Relaxed structures: R-3m CaCN2(11-20) on Fm-3m Rb2O(110)

3 cells of CaCN2(11-20) on 3 of Rb2O(110), with [2-201] along [001]; the film is strained by +3.9% and −2.6% in the plane and −0.8% along its normal. The learned potential PET-MAD placed the film on the substrate, for up to three pairs of terminations. DFT then relaxed up to 6 Å on each side of the interface, with the rest of the substrate held and the rest of the film rigid, and the same atoms of each slab alone.

The interface (30 C, 30 Ca, 60 N, 24 O and 48 Rb atoms), relaxed in r2SCAN+rVV10:
192
Lattice="0 6.7058 0 -14.2251 0 0 0 0 50.4" pbc="T T F"
Rb -14.221 1.752 7.548
Rb -9.479 1.752 7.548
Rb -4.737 1.752 7.548
Rb -9.487 4.96 7.548
Rb -4.745 4.96 7.548
Rb -0.004 4.96 7.548
O -11.863 3.351 7.912
O -7.121 3.351 7.912
O -2.38 3.351 7.912
O -9.489 0 9.86
O -4.747 0 9.86
O -0.006 0 9.86
Rb -11.854 1.66 10.048
Rb -7.112 1.66 10.048
Rb -2.371 1.66 10.048
Rb -11.857 5.045 10.043
Rb -7.115 5.045 10.043
Rb -2.374 5.045 10.043
Rb -9.483 1.676 12.422
Rb -4.742 1.676 12.422
Rb 0 1.676 12.422
O -11.854 3.353 12.422
O -7.113 3.353 12.422
O -2.371 3.353 12.422
Rb -9.483 5.029 12.422
Rb -4.742 5.029 12.422
Rb 0 5.029 12.422
O -9.483 0 14.793
O -4.742 0 14.793
O 0 0 14.793
Rb -11.854 1.676 14.793
Rb -7.113 1.676 14.793
Rb -2.371 1.676 14.793
Rb -11.854 5.029 14.793
Rb -7.113 5.029 14.793
Rb -2.371 5.029 14.793
Rb -9.483 1.676 17.164
Rb -4.742 1.676 17.164
Rb 0 1.676 17.164
O -11.854 3.353 17.164
O -7.113 3.353 17.164
O -2.371 3.353 17.164
Rb -9.483 5.029 17.164
Rb -4.742 5.029 17.164
Rb 0 5.029 17.164
O -9.483 0 19.535
O -4.742 0 19.535
O 0 0 19.535
Rb -11.854 1.676 19.535
Rb -7.113 1.676 19.535
Rb -2.371 1.676 19.535
Rb -11.854 5.029 19.535
Rb -7.113 5.029 19.535
Rb -2.371 5.029 19.535
O -2.364 3.341 21.808
Rb -4.68 1.479 21.883
Rb -14.178 1.907 21.899
Rb -9.453 1.855 21.926
O -7.023 3.105 21.941
O -11.867 3.688 21.919
Rb -4.773 4.781 21.921
Rb -0.057 5.125 21.924
Rb -9.562 5.25 21.968
O -9.539 0.334 24.225
Rb -6.819 1.125 24.402
O -14.175 1.232 24.447
Rb -11.64 2.711 24.399
Rb -7.412 4.374 24.37
O -4.99 5.657 24.419
Rb -12.161 5.996 24.377
Rb -2.505 2.999 24.453
Rb -2.141 6.327 24.49
N -0.094 4.332 25.673
Ca -9.516 0.403 26.368
Ca -14.186 1.992 26.438
N -5.267 2.686 26.398
C -0.109 5.298 26.436
N -8.876 2.811 26.513
C -9.628 3.785 26.524
N -10.381 4.76 26.471
Ca -4.73 5.144 26.466
C -4.51 1.723 26.554
N -3.754 0.759 26.663
N -0.095 6.293 27.169
N -7.792 0.32 28.104
N -11.121 0.615 28.213
C -11.817 1.628 28.204
N -12.539 2.621 28.171
N -1.582 2.614 28.209
Ca -7.071 2.675 28.156
C -2.293 3.613 28.185
N -2.999 4.624 28.171
Ca -11.999 5.024 28.228
C -7.084 6.027 28.195
N -6.372 5.029 28.263
Ca -2.202 0.229 28.368
Ca -9.443 0.424 30.021
C -4.698 1.447 30.034
N -5.423 2.44 30.02
N -8.731 2.8 30.041
C -9.472 3.782 30
N -10.21 4.766 29.968
Ca -4.678 4.793 30.048
N -3.976 0.453 30.061
Ca -14.176 2.64 30.063
N -13.496 4.964 30.145
N -0.611 0.307 30.216
C -14.167 5.989 30.186
N -7.735 0.294 31.87
Ca -2.325 0.388 31.868
N -11.133 0.48 31.868
C -11.803 1.507 31.866
N -12.477 2.53 31.87
Ca -7.067 2.623 31.868
N -1.65 2.715 31.868
C -2.319 3.742 31.866
N -2.993 4.765 31.87
Ca -11.808 4.858 31.868
N -6.391 4.951 31.868
C -7.061 5.977 31.866
N -0.623 0.294 33.688
Ca -9.438 0.388 33.686
N -4.021 0.48 33.686
C -4.69 1.507 33.685
N -5.364 2.53 33.688
Ca -14.179 2.623 33.686
N -8.762 2.715 33.686
C -9.432 3.742 33.685
N -10.106 4.765 33.688
Ca -4.696 4.858 33.686
N -13.504 4.951 33.686
C -14.173 5.977 33.685
N -7.735 0.294 35.506
Ca -2.325 0.388 35.504
N -11.133 0.48 35.504
C -11.803 1.507 35.503
N -12.477 2.53 35.506
Ca -7.067 2.623 35.504
N -1.65 2.715 35.504
C -2.319 3.742 35.503
N -2.993 4.765 35.506
Ca -11.808 4.858 35.504
N -6.391 4.951 35.504
C -7.061 5.977 35.503
N -0.623 0.294 37.324
Ca -9.438 0.388 37.322
N -4.021 0.48 37.322
C -4.69 1.507 37.321
N -5.364 2.53 37.324
Ca -14.179 2.623 37.322
N -8.762 2.715 37.322
C -9.432 3.742 37.321
N -10.106 4.765 37.324
Ca -4.696 4.858 37.322
N -13.504 4.951 37.322
C -14.173 5.977 37.321
Ca -2.323 0.385 39.112
Ca -7.065 2.62 39.112
Ca -11.807 4.855 39.112
N -7.795 0.256 39.179
N -11.078 0.514 39.177
C -11.808 1.502 39.179
N -12.537 2.491 39.179
N -1.595 2.75 39.177
C -2.325 3.737 39.179
N -3.053 4.726 39.179
N -6.337 4.985 39.177
C -7.067 5.973 39.179
N -0.667 0.263 40.966
N -3.985 0.508 40.962
C -4.698 1.503 40.957
N -5.409 2.498 40.966
N -8.727 2.743 40.962
C -9.439 3.738 40.957
N -10.151 4.734 40.966
N -13.469 4.978 40.962
C -14.181 5.973 40.957
Ca -9.437 0.384 41.101
Ca -14.179 2.619 41.101
Ca -4.696 4.855 41.101
Ca -2.328 0.384 42.64
Ca -7.07 2.619 42.64
Ca -11.812 4.855 42.64
N -11.266 0.395 42.78
N -7.599 0.367 42.769
C -11.801 1.5 42.797
N -12.341 2.602 42.769
N -1.782 2.63 42.78
C -2.318 3.736 42.797
N -2.858 4.838 42.769
N -6.524 4.865 42.78
C -7.06 5.971 42.797

The strained slab of R-3m CaCN2(11-20) alone (30 C, 30 Ca and 60 N atoms), relaxed in r2SCAN+rVV10:
120
Lattice="0 6.7058 0 -14.2251 0 0 0 0 30.24" pbc="T T F"
N -4.165 0.401 7.001
N -0.477 0.385 7.006
C -4.692 1.511 6.99
N -8.906 2.636 7.001
N -5.219 2.62 7.007
C -9.434 3.746 6.99
N -13.648 4.871 7.001
N -9.961 4.856 7.006
C -14.175 5.981 6.99
Ca -9.435 0.394 7.097
Ca -14.177 2.629 7.097
Ca -4.694 4.864 7.097
Ca -2.323 0.394 8.652
Ca -7.065 2.63 8.652
Ca -11.806 4.865 8.652
N -7.781 0.272 8.768
N -11.09 0.517 8.769
C -11.806 1.512 8.77
N -12.523 2.507 8.768
N -1.606 2.752 8.769
C -2.323 3.747 8.77
N -3.039 4.742 8.768
N -6.348 4.987 8.769
C -7.064 5.982 8.77
N -0.68 0.27 10.562
Ca -9.435 0.395 10.611
N -3.968 0.521 10.56
C -4.695 1.513 10.56
N -5.421 2.506 10.562
Ca -14.177 2.63 10.611
N -8.71 2.756 10.56
C -9.437 3.748 10.56
N -10.163 4.741 10.562
Ca -4.693 4.865 10.611
N -13.452 4.991 10.56
C -14.178 5.984 10.56
N -7.736 0.305 12.395
Ca -2.326 0.399 12.393
N -11.134 0.491 12.393
C -11.803 1.518 12.391
N -12.477 2.541 12.395
Ca -7.067 2.634 12.393
N -1.65 2.726 12.393
C -2.32 3.753 12.391
N -2.994 4.776 12.395
Ca -11.809 4.869 12.393
N -6.392 4.962 12.393
C -7.061 5.988 12.391
N -0.623 0.305 14.213
Ca -9.438 0.399 14.211
N -4.021 0.491 14.211
C -4.691 1.518 14.209
N -5.365 2.541 14.213
Ca -14.18 2.634 14.211
N -8.763 2.726 14.211
C -9.432 3.753 14.209
N -10.107 4.776 14.213
Ca -4.697 4.869 14.211
N -13.505 4.962 14.211
C -14.174 5.988 14.209
N -7.736 0.305 16.031
Ca -2.326 0.399 16.029
N -11.134 0.491 16.029
C -11.803 1.518 16.028
N -12.477 2.541 16.031
Ca -7.067 2.634 16.029
N -1.65 2.726 16.029
C -2.32 3.753 16.028
N -2.994 4.776 16.031
Ca -11.809 4.869 16.029
N -6.392 4.962 16.029
C -7.061 5.988 16.028
N -0.623 0.305 17.849
Ca -9.438 0.399 17.847
N -4.021 0.491 17.847
C -4.691 1.518 17.846
N -5.365 2.541 17.849
Ca -14.18 2.634 17.847
N -8.763 2.726 17.847
C -9.432 3.753 17.846
N -10.107 4.776 17.849
Ca -4.697 4.869 17.847
N -13.505 4.962 17.847
C -14.174 5.988 17.846
Ca -2.324 0.396 19.637
Ca -7.066 2.631 19.637
Ca -11.807 4.866 19.637
N -7.796 0.267 19.704
N -11.079 0.525 19.702
C -11.809 1.513 19.704
N -12.537 2.502 19.704
N -1.596 2.761 19.702
C -2.326 3.748 19.704
N -3.054 4.737 19.704
N -6.337 4.996 19.702
C -7.067 5.984 19.704
N -0.668 0.274 21.491
N -3.986 0.519 21.486
C -4.698 1.514 21.482
N -5.41 2.509 21.491
N -8.728 2.754 21.486
C -9.44 3.749 21.482
N -10.151 4.745 21.491
N -13.469 4.989 21.486
C -14.182 5.984 21.482
Ca -9.438 0.395 21.626
Ca -14.18 2.63 21.626
Ca -4.696 4.865 21.626
Ca -2.329 0.395 23.165
Ca -7.071 2.63 23.165
Ca -11.812 4.866 23.165
N -11.267 0.406 23.305
N -7.6 0.378 23.294
C -11.802 1.511 23.322
N -12.342 2.613 23.294
N -1.783 2.641 23.305
C -2.319 3.746 23.322
N -2.858 4.848 23.294
N -6.525 4.876 23.305
C -7.06 5.982 23.322
